Relaxed surfaces of Hf2AlC (P63/mmc)

Miller indices refer to the conventional cell with roughly a = 3.3 Å, c = 14.4 Å. A slab's termination, or an adsorbate's site, needn't be the most stable one. Unless it was free, the lattice is the bulk crystal's, which may come from another functional.

A (0001) slab with H added as an adsorbate (Al6C6HHf12), relaxed in RPBE with the first 15 atoms held:
25
Lattice="0 5.7094 0 -4.9445 2.8547 0 0 0 27.1201" pbc="T T F"
Al -3.296 1.903 6.297
Al 0 1.903 6.297
Al -1.648 4.758 6.297
Hf -1.648 0.952 8.593
Hf -3.296 3.806 8.593
Hf 0 3.806 8.593
C 0 0 9.871
C -1.648 2.855 9.871
C -3.296 5.709 9.871
Hf -3.296 1.903 11.127
Hf 0 1.903 11.127
Hf -1.648 4.758 11.127
Al -1.648 0.952 13.493
Al -3.296 3.806 13.493
Al 0 3.806 13.493
Hf -3.296 1.903 15.82
Hf 0 1.903 15.836
Hf -1.648 4.758 15.836
C -4.935 2.849 17.101
C -1.657 2.849 17.101
C -3.296 5.72 17.101
Hf -1.664 0.961 18.346
Hf -3.296 3.788 18.346
Hf -4.929 6.67 18.346
H -3.296 1.903 19.334

A (0001) slab with H added as an adsorbate (Al6C6HHf12), relaxed in RPBE with the first 15 atoms held:
25
Lattice="0 5.7094 0 -4.9445 2.8547 0 0 0 27.1201" pbc="T T F"
Al -3.296 1.903 6.297
Al 0 1.903 6.297
Al -1.648 4.758 6.297
Hf -1.648 0.952 8.593
Hf -3.296 3.806 8.593
Hf 0 3.806 8.593
C 0 0 9.871
C -1.648 2.855 9.871
C -3.296 5.709 9.871
Hf -3.296 1.903 11.127
Hf 0 1.903 11.127
Hf -1.648 4.758 11.127
Al -1.648 0.952 13.493
Al -3.296 3.806 13.493
Al 0 3.806 13.493
Hf -3.281 1.894 15.854
Hf 0 1.921 15.854
Hf -1.664 4.749 15.854
C 0 0 17.044
C -1.648 2.855 17.135
C -3.297 5.709 17.135
Hf -1.601 0.924 18.384
Hf -3.344 3.779 18.384
Hf 0 3.861 18.384
H 0 0 19.55
